Relaxed surfaces of CaMg4Al2Li2N6 (P-1)

Miller indices refer to the conventional cell with roughly a = 5.9 Å, b = 6.0 Å, c = 5.7 Å, alpha = 93.0°, beta = 91.0°, gamma = 121.5°. A slab's termination, or an adsorbate's site, needn't be the most stable one. Unless it was free, the lattice is the bulk crystal's, which may come from another functional.

A (001) slab (4 Al, 2 Ca, 4 Li, 8 Mg and 12 N atoms), relaxed in r2SCAN:
30
Lattice="5.7597 0 0 2.5514 5.1781 0 0 0 24.9002" pbc="T T F"
Li 5.005 1.52 7.396
Mg 1.7 3.294 7.556
Al 4.588 4.949 7.663
N 1.206 1.379 7.973
N 6.366 4.982 8.094
N 3.716 3.425 8.211
Mg 3.114 1.647 9.2
Ca 8.245 5.13 9.621
Mg 5.264 3.573 9.929
N 4.482 1.762 10.889
N 7.038 3.782 11.213
N 1.823 0.038 11.252
Mg 6.508 1.83 11.571
Li 3.3 3.378 11.637
Al 3.67 0.264 11.682
Al 1.68 0.026 13.219
Li 4.602 2.089 13.263
Mg 7.154 3.637 13.329
N 3.528 0.251 13.648
N 0.864 1.685 13.687
N 3.42 3.705 14.011
Mg 2.638 1.894 14.971
Ca 5.417 0.338 15.279
Mg 4.788 3.82 15.7
N 4.187 2.042 16.689
N 1.536 0.485 16.806
N 6.697 4.088 16.927
Al 3.314 0.519 17.237
Mg 6.202 2.173 17.345
Li 2.897 3.948 17.504

A (1-10) slab (4 Al, 2 Ca, 4 Li, 8 Mg and 12 N atoms), relaxed in r2SCAN:
30
Lattice="5.7597 0 0 0.409 5.7154 0 0 0 23.9915" pbc="T T F"
Mg 1.884 1.914 7.604
Li 3.681 3.517 7.558
N 3.784 1.129 7.775
N 1.685 3.927 7.956
Mg 5.82 5.343 7.978
N 0.684 1.331 9.325
Al 4.598 1.863 9.251
Ca 2.979 5.469 9.344
N 4.799 3.809 9.367
Al 0.88 3.323 9.546
N 3.843 1.269 10.896
Mg 5.669 0.046 11.047
Mg 3.709 3.401 11.138
N 1.66 4.005 11.114
Li 1.861 1.703 11.348
Li 0.443 3.227 12.644
N 0.644 0.925 12.877
Mg 4.354 1.528 12.854
Mg 2.394 4.883 12.945
N 4.22 3.661 13.096
Al 1.424 1.607 14.445
N 3.264 1.121 14.624
Ca 5.494 5.175 14.648
Al 3.465 3.066 14.74
N 1.619 3.599 14.666
N 0.618 1.002 16.035
Mg 2.652 5.302 16.013
N 4.279 3.8 16.216
Li 4.382 1.412 16.434
Mg 0.42 3.016 16.388

A (101) slab (6 Al, 3 Ca, 6 Li, 12 Mg and 18 N atoms), relaxed in r2SCAN:
45
Lattice="6.0915 0 0 -2.5968 7.6488 0 0 0 25.0759" pbc="T T F"
Mg 2.225 0.773 7.649
N 4.14 1.161 7.635
Mg 3.198 3.321 8.004
Li -1.813 6.082 7.98
N 2.551 5.374 8.243
Al 1.697 7.071 8.546
N 1.073 2.079 8.658
Ca 0.487 4.411 8.817
Al 5.274 1.795 8.932
N -0.196 6.737 8.948
N 4.422 3.314 9.705
Mg 1.142 0.399 9.981
N 5.153 0.153 10.168
Li 2.351 2.582 10.206
Mg 3.209 5.068 10.229
N 1.372 4.228 11.182
Mg 0.758 7.027 11.216
Li 4.281 1.768 11.321
Mg -0.691 4.022 11.402
N 2.156 1.08 11.75
N 4.006 5.265 12.261
Al 1.301 2.642 12.371
Ca 0 0 12.538
Al 2.194 5.006 12.705
N -0.511 2.384 12.815
N 1.339 6.569 13.325
Mg 4.186 3.626 13.674
Li -0.786 5.881 13.755
Mg 2.737 0.622 13.86
N 2.123 3.421 13.894
Mg 0.286 2.58 14.847
Li 1.144 5.066 14.87
N -1.659 7.496 14.908
Mg 2.353 7.25 15.095
N -0.928 4.335 15.371
N 3.691 0.912 16.128
Al -1.78 5.854 16.143
Ca 3.007 3.238 16.259
N 2.422 5.57 16.418
Al 1.798 0.577 16.53
N 0.944 2.275 16.833
Li 5.307 1.567 17.095
Mg 0.297 4.328 17.072
N -0.645 6.488 17.44
Mg 1.269 6.875 17.426
